Relaxed structures from a DFT study of an adlayer of CN on Si-terminated tetragonal MoSi2(112)

They can include metastable forms and reference structures, such as a clean host or a free molecule. Learned potentials proposed many of the starting structures, and made any amorphous part.

A slab (C18Mo24N18Si60), relaxed in rev-vdW-DF2 with the first 48 atoms held:
120
Lattice="12.8556 0 0 -3.222 9.6417 0 0 0 25" pbc="T T F"
Si 3.178 3.18 6
Si 9.606 3.18 6
Si -0.039 6.394 6
Si 6.389 6.394 6
Si 3.172 9.608 6
Si 9.6 9.608 6
Si 5.609 2.397 6.673
Si 12.036 2.397 6.673
Si 2.392 5.611 6.673
Si 8.82 5.611 6.673
Si -0.825 8.825 6.673
Si 5.603 8.825 6.673
Mo 1.581 1.583 7.321
Mo 8.009 1.583 7.321
Mo 4.793 4.797 7.321
Mo 11.22 4.797 7.321
Mo 1.576 8.011 7.321
Mo 8.004 8.011 7.321
Si 3.982 0.769 7.968
Si 10.41 0.769 7.968
Si 0.765 3.983 7.968
Si 7.193 3.983 7.968
Si 3.977 7.197 7.968
Si 10.404 7.197 7.968
Si 3.196 3.199 8.641
Si 9.624 3.199 8.641
Si -0.02 6.413 8.641
Si 6.407 6.413 8.641
Si 3.191 9.627 8.641
Si 9.619 9.627 8.641
Mo 5.597 2.385 9.289
Mo 12.024 2.385 9.289
Mo 2.38 5.599 9.289
Mo 8.808 5.599 9.289
Mo -0.836 8.813 9.289
Mo 5.591 8.813 9.289
Si 1.57 1.571 9.937
Si 7.997 1.571 9.937
Si 4.781 4.785 9.937
Si 11.209 4.785 9.937
Si 1.564 7.999 9.937
Si 7.992 7.999 9.937
Si 4 0.787 10.609
Si 10.428 0.787 10.609
Si 0.784 4.001 10.609
Si 7.212 4.001 10.609
Si 3.995 7.215 10.609
Si 10.423 7.215 10.609
Mo 9.582 3.228 11.228
Mo -0.052 6.418 11.217
Mo 3.207 3.161 11.254
Mo 3.165 9.586 11.331
Mo 6.43 6.413 11.36
Mo -3.209 9.637 11.417
Si 5.722 8.739 11.838
Si 5.575 2.352 11.888
Si 12.005 2.432 11.88
Si 2.386 5.603 11.859
Si 8.812 5.61 11.933
Si -0.835 8.764 11.981
Si 4.926 4.747 12.434
Si 11.13 4.908 12.444
Si 7.929 1.74 12.535
Si 1.463 8.043 12.529
Si 1.47 1.673 12.85
Si 7.98 8.099 12.888
Mo 10.306 0.906 13.021
Mo 0.739 4.18 13.148
C 7.948 0.003 13.189
Mo 7.232 3.95 13.254
Mo 4.018 6.998 13.358
Mo 10.389 7.182 13.37
Mo 4.104 0.931 13.537
Si 3.201 3.232 13.76
Si 6.481 6.386 13.945
Si -2.918 9.497 14.02
C -1.186 4.273 14.061
C 3.805 5.002 14.054
C 1.907 7.312 14.152
Si 9.334 2.963 14.335
N 4.367 8.983 14.468
C 7.379 9.122 14.53
C 0.837 2.514 14.574
N 11.633 0.483 14.747
Si 5.915 2.233 14.677
Si 8.652 5.77 14.655
Si -0.787 9.123 14.738
N 11.015 3.338 14.824
Si -0.662 6.091 14.772
N 1.156 6.22 14.753
N 1.817 3.494 14.918
Si 2.502 8.946 14.899
C 6.233 4.237 15.07
N 3.653 5.668 15.158
C 9.704 7.588 15.325
C 3.498 1.322 15.509
Si 12.093 2.086 15.482
Si 5.832 8.906 15.542
C 9.087 1.856 15.846
Si 2.088 5.108 15.776
N 5.611 4.233 16.09
N 9.023 0.82 16.422
C 6.322 1.798 16.427
C 8.76 5.073 16.36
N 9.35 7.903 16.413
C -0.522 8.432 16.418
C -0.832 5.46 16.512
N 3.145 1.615 16.597
C 2.641 8.525 16.687
C 5.809 7.577 16.781
C 12.177 1.829 17.274
N 8.84 4.455 17.347
N -0.869 4.827 17.491
N -0.325 8.034 17.498
N 6.489 1.553 17.555
C 2.122 4.908 17.563
N 5.96 6.747 17.585
N 2.811 7.98 17.703
N 12.232 1.508 18.392
N 2.268 4.669 18.693

A slab (Mo24Si60), relaxed in rev-vdW-DF2 with the first 48 atoms held:
84
Lattice="12.8556 0 0 -3.222 9.6417 0 0 0 25" pbc="T T F"
Si 3.178 3.18 6
Si 9.606 3.18 6
Si -0.039 6.394 6
Si 6.389 6.394 6
Si 3.172 9.608 6
Si 9.6 9.608 6
Si 5.609 2.397 6.673
Si 12.036 2.397 6.673
Si 2.392 5.611 6.673
Si 8.82 5.611 6.673
Si -0.825 8.825 6.673
Si 5.603 8.825 6.673
Mo 1.581 1.583 7.321
Mo 8.009 1.583 7.321
Mo 4.793 4.797 7.321
Mo 11.22 4.797 7.321
Mo 1.576 8.011 7.321
Mo 8.004 8.011 7.321
Si 3.982 0.769 7.968
Si 10.41 0.769 7.968
Si 0.765 3.983 7.968
Si 7.193 3.983 7.968
Si 3.977 7.197 7.968
Si 10.404 7.197 7.968
Si 3.196 3.199 8.641
Si 9.624 3.199 8.641
Si -0.02 6.413 8.641
Si 6.407 6.413 8.641
Si 3.191 9.627 8.641
Si 9.619 9.627 8.641
Mo 5.597 2.385 9.289
Mo 12.024 2.385 9.289
Mo 2.38 5.599 9.289
Mo 8.808 5.599 9.289
Mo -0.836 8.813 9.289
Mo 5.591 8.813 9.289
Si 1.57 1.571 9.937
Si 7.997 1.571 9.937
Si 4.781 4.785 9.937
Si 11.209 4.785 9.937
Si 1.564 7.999 9.937
Si 7.992 7.999 9.937
Si 4 0.787 10.609
Si 10.428 0.787 10.609
Si 0.784 4.001 10.609
Si 7.212 4.001 10.609
Si 3.995 7.215 10.609
Si 10.423 7.215 10.609
Mo 3.187 3.191 11.261
Mo 9.615 3.191 11.261
Mo -0.029 6.405 11.261
Mo 6.399 6.405 11.26
Mo 3.182 9.619 11.26
Mo 9.61 9.619 11.261
Si 12.043 2.398 11.85
Si 5.61 8.825 11.849
Si 5.615 2.397 11.85
Si 2.398 5.612 11.85
Si 8.826 5.612 11.851
Si -0.819 8.826 11.85
Si 1.574 1.59 12.736
Si 8.001 1.59 12.737
Si 4.785 4.804 12.735
Si 11.212 4.803 12.736
Si 1.569 8.018 12.735
Si 7.996 8.017 12.738
Mo 4.022 0.81 13.166
Mo 10.45 0.809 13.165
Mo 0.806 4.024 13.166
Mo 7.234 4.023 13.165
Mo -2.41 7.236 13.165
Mo 4.018 7.238 13.165
Si 6.382 0.005 13.857
Si 12.813 0.005 13.857
Si 3.166 3.219 13.857
Si 9.596 3.219 13.857
Si -0.05 6.432 13.857
Si 6.377 6.433 13.856
Si 5.559 2.557 14.331
Si 11.99 2.552 14.331
Si 2.342 5.773 14.331
Si 8.768 5.771 14.332
Si -0.868 8.977 14.331
Si 5.553 8.986 14.329
